Relaxed structures from a DFT study of an O vacancy in amorphous InGaZnO4 (cooled at 270 K/ps)

They can include metastable forms and reference structures, such as a clean host or a free molecule. Learned potentials proposed many of the starting structures, and made any amorphous part.

A periodic cell (Ga24In24O95Zn24, charge +2), relaxed in HSE06:
167
Lattice="12.9558 0 0 0 12.9558 0 0 0 12.9558" pbc="T T T"
Ga 10.067 5.266 0.299
O 9.545 7.016 0.346
Zn 4.624 11.785 0.404
O 10.547 1.601 0.629
Zn 7.284 3.511 0.554
Ga 2.033 10.483 0.685
Zn 4.535 1.894 0.777
Ga 5.49 5.956 0.786
O 0.221 10.627 0.958
O 6.128 10.56 1.01
Zn 12.047 0.298 1.107
O 11.607 4.596 1.059
O 3.897 6.869 1.108
O 2.582 1.383 1.23
O 9.064 3.994 1.182
O 7.945 12.894 1.191
In 0.365 5.73 1.428
O 12.288 7.633 1.543
O 10.107 10.057 1.522
O 1.722 4.117 1.555
O 4.938 0.155 1.77
Ga 10.677 3.092 1.771
Zn 10.086 8.095 1.76
O 6.139 2.507 1.919
O 3.261 10.155 1.965
O 12.598 1.879 2.099
Ga 1.366 2.436 2.192
Ga 6.604 0.727 2.312
Zn 9.176 11.775 2.331
O 6.17 5.409 2.436
Zn 3.865 8.233 2.485
In 11.901 10.567 2.561
O 11.036 12.438 2.638
O 5.768 8.476 2.924
Ga 6.166 10.235 2.863
Zn 3.317 0.478 3.008
Ga 5.652 3.812 3.225
O 0.912 6.149 3.401
O 10.301 7.304 3.428
O 7.824 10.861 3.391
O 10.546 2.8 3.549
Zn 11.626 1.207 3.697
O 3.886 3.802 3.661
Zn 2.637 5.321 3.8
Zn 6.152 6.798 3.78
In 12.345 7.44 3.842
Ga 3.23 10.619 3.822
O 1.722 1.852 3.911
O 4.998 11.207 3.938
O 7.223 0.621 4.003
O 12.706 9.483 4
O 2.148 12.063 3.976
O 3.048 8.867 4.287
O 4.406 1.315 4.428
O 6.823 3.624 4.641
O 4.344 6.394 4.628
Ga 3.088 2.589 4.975
Ga 7.704 2.019 5.08
Zn 10.672 3.776 5.157
In 9.409 7.636 5.225
Ga 8.181 11.132 5.155
O 7.386 6.816 5.328
O 12.19 0.543 5.378
In 5.411 12.77 5.393
In 1.294 0.263 5.504
O 9.297 9.733 5.516
O 2.243 4.285 5.555
Ga 3.972 7.976 5.583
O 9.203 12.597 5.654
O 9.087 2.864 5.929
O 9.95 5.598 5.855
O 11.48 7.731 5.896
Zn 12.438 9.505 5.885
In 8.016 4.783 5.976
Zn 3.93 5.286 6.237
O 5.401 8.976 6.244
O 6.872 11.524 6.441
Ga 10.886 12.705 6.375
O 2.527 1.564 6.508
O 6.674 1.365 6.552
O 11.981 4.008 6.627
O 4.011 11.941 6.719
Ga 0.867 4.459 6.792
Ga 6.77 7.893 6.849
O 11.501 11.03 6.823
O 3.194 6.988 6.926
Ga 11.485 6.093 6.98
O 0.381 6.23 7.095
O 0.978 9.464 7.067
O 8.567 8.097 7.364
In 8.026 0.028 7.533
In 9.848 9.829 7.548
O 1.004 12.499 7.636
O 7.24 4.309 7.752
O 4.549 4.386 7.772
In 4.905 10.468 7.823
O 10.17 0.685 7.851
Zn 10.864 2.608 7.864
In 5.83 2.759 7.893
In 1.65 7.791 7.939
O 5.891 6.848 7.995
In 3.077 0.264 8.156
O 1.733 4.007 8.317
In 0.057 10.663 8.449
O 10.753 6.253 8.695
O 11.45 9.206 8.73
O 4.653 1.416 8.813
Zn 8.938 6.918 8.821
O 3.442 9.136 8.82
O 8.888 11.199 8.839
Ga 0.179 0.485 9.022
O 12.415 2.111 8.964
O 6.32 9.49 9.035
O 9.781 3.597 9.111
Ga 6.258 5.311 9.054
In 3.187 5.172 9.198
O 7.635 0.826 9.452
O 4.14 11.807 9.538
In 4.996 7.951 9.625
O 1.85 6.776 9.745
O 11.922 12.191 9.676
O 1.772 0.904 9.932
O 7.65 6.134 9.945
In 9.886 12.779 9.871
In 1.026 3.076 9.968
O 6.257 3.51 9.962
Ga 10.769 4.874 9.966
Zn 7.877 9.907 10.037
In 8.259 2.795 10.228
O 4.803 5.969 10.202
O 1.054 10.54 10.268
In 5.432 0.449 10.406
O 12.555 4.696 10.406
O 9.23 8.327 10.35
Ga 11.044 8.584 10.355
In 3.07 10.318 10.613
Ga 0.503 6.22 10.849
O 2.863 3.957 10.911
O 10.167 1.525 11.011
O 12.177 7.458 11.238
Zn 4.794 3.54 11.296
Zn 12.698 11.425 11.393
O 9.714 5.121 11.457
O 4.396 8.833 11.538
In 8.259 6.916 11.701
O 11.378 9.915 11.699
O 4.2 1.594 11.849
Zn 11.896 1.819 11.856
O 5.922 12.178 11.896
O 0.729 2.583 12.003
O 7.821 9.901 12.03
O 9.123 12.19 11.961
In 2.08 0.829 12.109
O 7.727 2.147 12.155
O 12.926 0.078 12.384
O 1.371 6.094 12.508
Zn 3.052 7.51 12.467
O 1.836 9.003 12.539
O 2.854 11.707 12.479
Ga 9.104 1.034 12.601
Zn 1.98 4.114 12.605
Zn 9.712 10.301 12.56
O 6.555 7.173 12.836
In 12.773 8.706 12.83
Zn 6.003 9.001 12.75
Ga 7.375 11.603 12.765
O 5.563 4.312 12.913

A periodic cell (Ga24In24O95Zn24, charge +2), relaxed in r2SCAN:
167
Lattice="12.9558 0 0 0 12.9558 0 0 0 12.9558" pbc="T T T"
O 4.563 4.42 0.042
Ga 10.081 4.9 0.462
O 10.769 1.242 0.679
Zn 4.475 2.273 0.672
Zn 7.475 3.436 0.659
O 9.172 6.44 0.738
Ga 5.354 6.039 0.79
O 6.071 10.755 0.801
Ga 2.101 10.732 0.935
Ga 1.131 2.652 1.17
O 9.308 3.43 1.238
O 11.722 4.439 1.193
O 7.974 12.902 1.159
Zn 12.439 0.036 1.326
O 2.644 1.57 1.251
In 0.275 5.896 1.316
O 3.787 6.897 1.318
O 12.212 7.793 1.292
O 9.752 9.649 1.445
O 1.779 4.343 1.494
O 0.52 11.314 1.554
O 4.943 0.257 1.664
O 6.101 2.647 1.835
Zn 9.961 7.754 1.801
Ga 11.007 2.695 1.872
In 11.816 10.124 1.981
O 12.782 1.869 2.117
O 3.255 10.05 2.148
Zn 9.143 11.455 2.113
Ga 6.605 0.794 2.182
O 6.243 5.456 2.275
O 10.951 12.033 2.46
O 5.82 8.606 2.598
Ga 6.068 10.402 2.677
Zn 3.88 8.142 2.837
Zn 3.373 0.609 2.9
Ga 5.625 3.952 3.155
O 0.835 6.174 3.314
O 7.747 10.905 3.309
Zn 2.151 4.754 3.484
Zn 6.469 7.043 3.495
O 10.36 7.098 3.53
O 10.497 2.256 3.579
Zn 10.956 0.4 3.814
O 7.082 0.715 3.931
O 3.955 4.105 3.939
O 12.452 9.478 3.865
Ga 3.226 10.696 3.902
O 4.993 11.321 3.899
In 12.351 7.428 3.975
O 2.232 12.246 4.011
O 4.165 1.448 4.501
O 6.812 3.663 4.508
O 4.737 6.808 4.475
O 3.065 9.004 4.602
O 7.635 6.76 4.938
Ga 7.698 2.085 4.965
Ga 8.296 11.291 4.999
Zn 10.875 3.116 5.157
O 1.687 3.766 5.155
O 9.519 12.707 5.199
In 9.383 7.787 5.255
In 5.402 12.855 5.338
O 12.26 0.486 5.379
Ga 3.224 2.696 5.529
Zn 4.272 5.318 5.566
O 9.264 9.844 5.606
In 8.04 4.89 5.721
Ga 4.198 8.055 5.709
Zn 12.242 9.703 5.735
In 1.318 12.94 5.738
O 9.041 3 5.834
O 11.462 7.789 5.969
O 7.039 11.744 6.288
O 5.38 9.251 6.419
Ga 10.93 12.725 6.423
O 6.69 1.483 6.472
O 11.796 3.93 6.586
Ga 0.705 4.223 6.636
O 9.689 5.928 6.551
O 2.314 1.521 6.675
O 3.897 12.142 6.664
O 3.308 6.729 6.778
O 4.16 3.837 6.855
O 0.386 6.075 6.918
O 11.403 11.04 6.944
Ga 11.502 6.165 6.981
O 0.722 9.415 7.025
O 6.834 4.641 7.407
In 7.95 0.166 7.583
In 1.67 7.74 7.611
O 8.431 8.272 7.616
Ga 6.652 8.658 7.631
In 9.656 9.988 7.706
O 10.092 0.748 7.761
In 5.845 2.847 7.814
O 0.93 12.378 7.802
In 4.429 10.591 7.896
Zn 10.772 2.627 7.965
O 1.59 3.809 8.173
O 5.75 7.187 8.215
In 3.106 0.411 8.339
Zn 8.987 6.495 8.3
In 3.189 4.962 8.627
In 12.864 10.549 8.564
O 3.128 9.126 8.703
O 4.873 1.355 8.826
Ga 6.427 5.605 8.9
O 10.921 6.397 8.861
O 8.659 11.42 8.871
O 12.332 2.123 9.05
O 11.136 9.355 8.994
O 6.079 9.801 8.985
Ga 0.109 0.484 9.091
O 9.764 3.82 9.054
O 2.218 6.738 9.401
O 7.875 1.06 9.46
O 3.717 11.748 9.541
In 4.349 7.733 9.679
O 7.924 6.072 9.791
O 11.797 12.251 9.761
O 6.415 3.344 9.877
O 4.809 5.536 9.868
In 9.781 0.017 9.951
O 1.728 1.052 9.955
Ga 10.924 4.851 10.022
Ga 11.064 7.889 10.019
In 0.963 3.107 10.083
Zn 7.218 10.755 10.143
O 12.67 4.762 10.421
O 0.785 10.384 10.428
In 6.016 1.168 10.611
In 8.469 3.247 10.653
Ga 1.028 6.058 10.697
O 12.735 7.517 10.675
O 2.377 4.509 10.766
In 2.815 10.338 10.751
O 10.18 1.75 11.135
Zn 5.522 4.327 11.321
O 9.758 7.948 11.267
O 6.238 12.161 11.404
O 4.216 8.795 11.472
Zn 12.481 11.47 11.496
O 9.924 4.838 11.556
In 8.203 6.557 11.827
O 4.313 1.337 11.935
O 7.752 9.894 11.872
O 9.183 12.222 11.914
Zn 11.933 1.673 12.004
In 2.196 0.758 12.055
O 7.298 4.622 12.121
O 7.619 1.913 12.187
O 0.148 0.094 12.342
O 0.788 2.587 12.254
In 12.928 8.57 12.397
Zn 9.68 9.598 12.359
O 1.467 6.456 12.521
O 11.585 10.136 12.532
O 2.954 11.748 12.533
O 6.279 7.171 12.597
Ga 9.175 0.987 12.726
Zn 2.69 4.772 12.688
Zn 6.045 9.057 12.717
O 1.847 9.308 12.72
Ga 7.509 11.617 12.675
Zn 3.076 7.855 12.837
Zn 4.813 12.256 12.899

A periodic cell (Ga24In24O95Zn24, charge +2), relaxed in HSE06:
167
Lattice="12.9558 0 0 0 12.9558 0 0 0 12.9558" pbc="T T T"
Zn 6.351 8.991 0.268
Ga 10.072 4.907 0.451
O 10.78 1.279 0.668
Zn 4.48 2.225 0.678
Zn 7.475 3.465 0.656
O 9.187 6.461 0.703
Ga 5.342 6.039 0.756
O 6.131 10.845 0.891
Ga 2.104 10.718 0.956
Ga 1.14 2.632 1.146
O 11.716 4.434 1.159
O 7.996 12.951 1.189
Zn 12.465 0.046 1.329
O 2.643 1.552 1.252
O 9.303 3.454 1.251
In 0.275 5.86 1.295
O 3.819 6.953 1.295
O 12.201 7.732 1.289
O 1.774 4.322 1.472
O 9.786 9.664 1.474
O 0.544 11.324 1.6
O 4.951 0.287 1.684
O 6.09 2.674 1.834
Zn 9.998 7.752 1.785
Ga 11.016 2.714 1.865
In 11.825 10.165 1.996
O 12.793 1.876 2.103
Zn 9.168 11.491 2.135
Ga 6.616 0.83 2.193
O 6.238 5.466 2.242
O 3.303 10.097 2.159
O 5.945 8.662 2.459
O 10.978 12.069 2.456
Ga 6.107 10.476 2.748
Zn 3.93 8.18 2.812
Zn 3.376 0.639 2.93
Ga 5.606 3.985 3.142
O 0.782 6.126 3.3
Zn 6.492 7.052 3.443
O 7.792 10.932 3.353
Zn 2.106 4.708 3.473
O 10.336 7.085 3.522
O 10.547 2.282 3.574
Zn 10.996 0.43 3.829
O 12.416 9.448 3.849
O 3.941 4.156 3.918
In 12.323 7.407 3.931
Ga 3.238 10.726 3.913
O 5.011 11.341 3.949
O 7.053 0.763 3.951
O 2.249 12.264 4.054
O 4.765 6.886 4.41
O 4.162 1.475 4.536
O 6.756 3.71 4.524
O 3.098 9.041 4.596
O 7.642 6.783 4.911
Ga 7.63 2.136 4.99
Ga 8.348 11.292 5.037
Zn 10.818 3.174 5.15
O 1.678 3.728 5.161
In 9.39 7.782 5.246
O 9.577 12.684 5.172
O 12.277 0.471 5.409
In 5.419 12.886 5.368
Zn 4.214 5.357 5.502
Ga 3.21 2.684 5.585
In 7.996 4.929 5.728
Ga 4.238 8.093 5.689
Zn 12.187 9.676 5.725
O 9.269 9.82 5.651
O 8.994 3.054 5.795
In 1.312 12.94 5.762
O 11.459 7.739 5.929
O 7.083 11.788 6.291
O 5.426 9.273 6.402
Ga 10.935 12.714 6.434
O 6.688 1.504 6.516
O 11.766 3.946 6.59
Ga 0.675 4.207 6.618
O 9.658 5.941 6.556
O 2.319 1.49 6.709
O 3.324 6.743 6.681
O 3.952 12.165 6.695
O 4.147 3.843 6.861
O 0.372 6.053 6.878
Ga 11.484 6.138 6.966
O 0.672 9.375 6.993
O 11.391 11.028 6.957
O 6.812 4.649 7.415
In 1.662 7.707 7.494
In 7.94 0.16 7.627
O 8.425 8.294 7.667
Ga 6.658 8.706 7.659
O 10.071 0.736 7.754
In 5.828 2.86 7.847
In 9.657 9.99 7.75
O 0.927 12.343 7.803
In 4.422 10.578 7.882
Zn 10.773 2.602 7.996
O 1.547 3.767 8.15
O 5.729 7.243 8.218
Zn 8.99 6.522 8.314
In 3.12 0.389 8.359
O 3.105 9.082 8.509
In 12.88 10.513 8.54
In 3.154 4.874 8.623
O 4.852 1.37 8.854
Ga 6.405 5.666 8.861
O 10.924 6.383 8.857
O 8.673 11.405 8.918
O 12.338 2.078 9.047
O 11.16 9.327 8.98
O 6.102 9.891 8.955
Ga 0.117 0.442 9.097
O 9.759 3.803 9.067
O 2.167 6.678 9.299
O 7.87 1.024 9.487
O 3.674 11.696 9.526
In 4.205 7.674 9.567
O 4.789 5.491 9.789
O 7.898 6.074 9.78
O 11.793 12.231 9.766
O 6.423 3.285 9.899
In 9.781 0.002 9.971
O 1.726 1.027 9.956
Ga 10.917 4.842 10.021
Ga 11.073 7.877 10.018
In 0.942 3.077 10.068
Zn 7.206 10.712 10.228
O 12.663 4.738 10.4
O 0.784 10.356 10.405
In 6.014 1.158 10.62
In 8.464 3.245 10.656
O 2.361 4.483 10.719
Ga 1.014 6.04 10.662
O 12.718 7.488 10.714
In 2.789 10.32 10.756
O 10.188 1.744 11.12
O 9.746 7.961 11.241
Zn 5.531 4.335 11.284
O 3.976 8.675 11.312
O 6.246 12.173 11.445
O 9.915 4.837 11.548
Zn 12.498 11.445 11.484
In 8.203 6.561 11.805
O 4.305 1.318 11.934
O 9.192 12.254 11.94
In 2.204 0.731 12.047
Zn 11.942 1.648 12
O 7.792 9.922 11.992
O 7.291 4.643 12.108
O 7.637 1.937 12.197
O 0.811 2.56 12.233
O 0.164 0.071 12.343
In 12.91 8.536 12.429
Zn 9.713 9.602 12.375
O 1.462 6.404 12.493
O 2.954 11.719 12.535
Zn 2.679 4.742 12.647
O 6.316 7.203 12.635
O 11.613 10.124 12.555
Ga 9.191 1.021 12.725
Ga 7.529 11.671 12.708
Zn 3.042 7.82 12.785
O 1.794 9.284 12.802
O 4.556 4.454 12.95
Zn 4.812 12.232 12.933

A periodic cell (Ga24In24O95Zn24, charge +2), relaxed in r2SCAN:
167
Lattice="12.9558 0 0 0 12.9558 0 0 0 12.9558" pbc="T T T"
O 4.477 4.347 0.135
Ga 10.18 5.182 0.432
O 9.398 6.836 0.369
Zn 4.572 11.848 0.476
O 10.566 1.415 0.626
Zn 4.466 2.199 0.627
Zn 7.625 3.405 0.7
Ga 1.926 10.815 0.786
Ga 5.157 5.916 0.978
O 6.072 10.548 0.99
O 7.895 12.787 1.089
Zn 12.343 0.107 1.244
O 2.522 1.572 1.216
O 11.739 4.63 1.267
O 3.671 6.998 1.308
O 9.735 9.76 1.349
O 9.325 3.855 1.367
O 1.775 4.248 1.515
In 0.482 5.851 1.508
O 12.286 7.766 1.496
O 6.239 2.519 1.731
O 0.5 11.423 1.671
O 4.843 0.321 1.773
Ga 10.889 2.888 1.848
Zn 9.618 7.926 1.872
In 11.788 10.207 1.927
O 3.35 10.414 1.893
Zn 9.109 11.523 2.025
Ga 6.602 0.702 2.135
O 12.556 1.887 2.09
Ga 1.258 2.608 2.12
O 10.899 12.136 2.417
O 5.908 5.24 2.539
Zn 3.833 8.46 2.496
Ga 6.218 10.229 2.828
Zn 3.331 0.899 2.94
O 5.742 8.492 2.98
Ga 5.873 3.541 3.276
O 7.886 10.787 3.33
O 0.844 6.374 3.529
O 10.085 7.14 3.479
O 10.366 2.422 3.597
Zn 10.964 0.599 3.657
Ga 3.291 10.904 3.712
Zn 6.178 6.772 3.751
In 12.115 7.517 3.77
O 12.299 9.569 3.818
O 7.065 0.615 3.909
O 1.704 2.156 3.9
O 5.107 11.283 3.916
O 4.424 2.618 3.971
O 2.478 12.47 4.086
O 3.066 9.152 4.236
O 7.34 3.327 4.379
Zn 2.389 6.276 4.592
O 4.42 6.579 4.702
Ga 8.179 1.719 5.035
Ga 8.474 11.213 4.976
Ga 2.968 2.93 5.059
O 7.486 6.556 5.087
O 9.413 12.877 5.104
Zn 11.187 3.095 5.191
In 9.258 7.642 5.328
In 5.692 12.716 5.331
In 1.17 0.522 5.391
O 12.041 0.858 5.394
Ga 4.079 8.291 5.495
O 9.454 9.77 5.502
O 2.401 4.581 5.632
In 8.2 4.654 5.687
Zn 12.258 9.667 5.696
O 11.47 7.731 5.863
O 9.413 2.75 6.106
O 12.2 4.339 6.196
O 2.673 1.627 6.327
O 7.193 11.471 6.29
O 9.769 5.794 6.439
O 5.375 9.217 6.374
Ga 10.803 12.846 6.393
O 6.896 1.311 6.465
Zn 4.307 5.757 6.538
O 2.879 7.238 6.475
O 11.393 11.173 6.809
O 4.37 12.288 6.847
Ga 0.977 4.575 6.882
Ga 11.571 6.129 6.886
O 0.8 9.534 6.923
O 8.413 8.125 7.43
O 0.385 6.249 7.458
Ga 6.583 8.312 7.497
O 0.995 12.627 7.478
O 4.805 4.288 7.621
O 7.405 4.529 7.584
In 9.747 9.849 7.568
In 7.763 12.739 7.808
O 9.816 0.5 7.882
Zn 10.3 2.476 7.949
O 5.473 6.898 7.937
In 1.6 7.947 7.918
In 6.231 2.625 8.001
In 4.752 10.61 7.992
In 3.033 0.506 8.111
O 1.744 3.649 8.232
Zn 8.816 6.108 8.223
In 12.943 10.715 8.374
O 12.143 2.137 8.628
Ga 0.068 0.579 8.845
O 10.717 6.421 8.798
O 3.327 9.289 8.791
O 11.321 9.324 8.766
O 4.367 1.938 8.933
Ga 6.243 5.357 8.871
O 6.262 9.436 8.975
O 8.748 11.114 8.961
O 9.679 3.816 9.145
O 6.992 0.917 9.295
In 3.547 3.939 9.253
O 3.995 11.999 9.54
O 11.94 12.217 9.624
O 7.602 6.377 9.726
O 2.188 7.031 9.69
In 4.286 7.611 9.71
O 1.618 1.028 9.798
O 6.474 3.611 9.886
Ga 10.969 7.946 9.874
In 0.687 3.072 9.96
Ga 10.875 4.943 9.978
In 9.923 12.623 9.963
O 4.769 5.595 10.143
Zn 7.856 9.609 10.054
O 12.642 4.845 10.165
O 0.985 10.489 10.184
In 5.234 0.66 10.499
Ga 0.99 6.058 10.693
In 2.971 10.454 10.697
In 8.427 3.299 10.78
O 2.239 4.427 10.835
O 12.445 7.41 10.792
O 9.413 8.384 10.78
O 10.092 1.483 10.962
Zn 12.69 11.337 11.39
Zn 5.582 4.389 11.504
O 9.945 4.89 11.549
O 4.219 8.804 11.508
O 3.948 1.718 11.787
In 8.027 6.629 11.754
O 9.06 12.036 11.87
O 5.802 12.231 11.9
Zn 11.794 1.668 11.985
O 0.524 2.566 11.977
O 7.576 9.76 11.963
In 1.954 0.931 12.081
O 7.712 1.973 12.238
O 7.359 4.665 12.21
O 12.944 0.009 12.329
Zn 9.689 9.67 12.317
O 2.822 11.845 12.434
O 1.341 6.485 12.537
In 12.862 8.355 12.527
O 11.659 10.075 12.472
Ga 9.098 0.852 12.619
Ga 7.301 11.506 12.599
Zn 2.517 4.31 12.707
Zn 2.941 7.778 12.676
Zn 5.885 8.944 12.739
O 1.729 9.313 12.704
O 6.218 7.066 12.888

A periodic cell (Ga24In24O95Zn24, charge +2), relaxed in HSE06:
167
Lattice="12.9558 0 0 0 12.9558 0 0 0 12.9558" pbc="T T T"
O 4.473 4.359 0.133
Ga 10.175 5.171 0.427
O 9.385 6.818 0.37
Zn 4.577 11.865 0.47
O 10.579 1.415 0.613
Zn 4.465 2.193 0.625
Zn 7.637 3.396 0.699
Ga 1.931 10.804 0.787
Ga 5.157 5.922 0.98
O 6.065 10.553 0.992
O 7.888 12.79 1.09
O 2.53 1.579 1.204
Zn 12.366 0.103 1.25
O 11.737 4.631 1.252
O 3.69 7.019 1.305
O 9.336 3.846 1.365
O 9.756 9.765 1.358
O 1.759 4.254 1.503
In 0.467 5.844 1.508
O 12.287 7.746 1.491
O 6.249 2.521 1.74
O 0.5 11.404 1.666
O 4.848 0.329 1.78
Ga 10.907 2.884 1.831
Zn 9.632 7.922 1.857
In 11.786 10.224 1.945
O 3.342 10.413 1.905
Zn 9.112 11.532 2.025
Ga 6.604 0.705 2.146
O 12.575 1.894 2.054
Ga 1.27 2.611 2.107
O 10.905 12.144 2.417
O 5.898 5.244 2.541
Zn 3.849 8.472 2.505
Ga 6.221 10.241 2.828
Zn 3.319 0.895 2.936
O 5.753 8.508 2.997
Ga 5.871 3.546 3.278
O 7.885 10.805 3.336
O 0.842 6.386 3.518
O 10.098 7.162 3.477
O 10.408 2.433 3.58
Zn 10.958 0.601 3.673
Ga 3.295 10.905 3.717
Zn 6.178 6.775 3.756
In 12.119 7.52 3.759
O 12.295 9.562 3.816
O 7.052 0.63 3.927
O 1.711 2.142 3.884
O 5.109 11.291 3.92
O 4.416 2.646 3.969
O 2.472 12.461 4.089
O 3.072 9.159 4.249
O 7.325 3.344 4.402
Zn 2.386 6.264 4.595
O 4.425 6.59 4.718
Ga 2.956 2.924 5.049
Ga 8.485 11.208 4.981
Ga 8.143 1.738 5.061
O 7.514 6.547 5.064
O 9.423 12.863 5.105
Zn 11.164 3.131 5.177
In 9.266 7.636 5.319
In 5.71 12.692 5.347
In 1.175 0.507 5.39
O 12.058 0.807 5.392
Ga 4.073 8.295 5.504
O 9.434 9.753 5.521
O 2.377 4.569 5.62
In 8.189 4.662 5.709
Zn 12.261 9.654 5.699
O 11.471 7.719 5.849
O 9.406 2.752 6.097
O 12.189 4.353 6.191
O 2.658 1.622 6.318
O 7.216 11.489 6.298
O 9.761 5.803 6.446
O 5.359 9.219 6.392
Ga 10.807 12.823 6.389
O 6.887 1.317 6.484
O 2.879 7.235 6.481
Zn 4.321 5.773 6.55
O 11.386 11.152 6.817
Ga 0.965 4.579 6.873
Ga 11.563 6.131 6.881
O 0.791 9.52 6.944
O 4.384 12.288 6.856
O 8.398 8.13 7.438
O 0.375 6.249 7.452
Ga 6.572 8.338 7.521
O 1.007 12.612 7.473
O 4.801 4.297 7.63
O 7.392 4.534 7.59
In 9.745 9.838 7.575
In 7.775 12.749 7.815
O 9.823 0.488 7.876
In 1.591 7.931 7.908
Zn 10.307 2.458 7.964
In 6.214 2.626 8.014
O 5.476 6.919 7.968
In 4.737 10.611 8
In 3.035 0.508 8.096
O 1.735 3.664 8.225
Zn 8.806 6.16 8.226
In 12.937 10.7 8.381
O 12.161 2.121 8.617
Ga 0.089 0.568 8.835
O 10.708 6.418 8.813
O 3.335 9.28 8.798
O 11.314 9.308 8.765
O 4.351 1.945 8.927
Ga 6.24 5.36 8.88
O 6.283 9.499 8.957
O 8.771 11.125 8.953
O 9.684 3.785 9.169
In 3.534 3.937 9.238
O 6.944 0.901 9.273
O 3.98 11.994 9.535
O 11.959 12.207 9.613
O 7.601 6.363 9.749
O 2.156 7.037 9.686
In 4.243 7.591 9.716
O 1.631 1.03 9.777
In 0.686 3.072 9.94
O 6.469 3.614 9.884
Ga 10.961 7.944 9.89
Ga 10.867 4.937 9.979
In 9.952 12.6 9.956
O 4.752 5.591 10.134
Zn 7.858 9.642 10.065
O 12.633 4.835 10.168
O 0.995 10.483 10.175
In 5.211 0.64 10.482
Ga 0.973 6.052 10.697
In 2.97 10.45 10.689
In 8.41 3.334 10.78
O 2.236 4.429 10.816
O 12.423 7.398 10.821
O 9.41 8.399 10.788
O 10.13 1.435 10.949
Zn 12.712 11.326 11.395
Zn 5.575 4.407 11.502
O 9.938 4.89 11.547
O 4.202 8.796 11.495
O 3.954 1.692 11.784
In 8.017 6.624 11.768
O 0.541 2.544 11.938
O 9.059 12.034 11.867
O 5.806 12.247 11.896
Zn 11.818 1.639 11.983
O 7.57 9.783 11.968
In 1.965 0.931 12.066
O 7.76 1.989 12.223
O 7.351 4.666 12.215
Zn 9.693 9.693 12.32
O 0.026 12.951 12.335
O 2.825 11.825 12.431
O 1.34 6.468 12.537
In 12.852 8.353 12.54
O 11.666 10.07 12.468
Ga 9.129 0.854 12.587
Ga 7.298 11.525 12.603
Zn 2.516 4.34 12.697
Zn 2.925 7.777 12.683
Zn 5.884 8.951 12.724
O 1.71 9.303 12.717
O 6.22 7.069 12.886
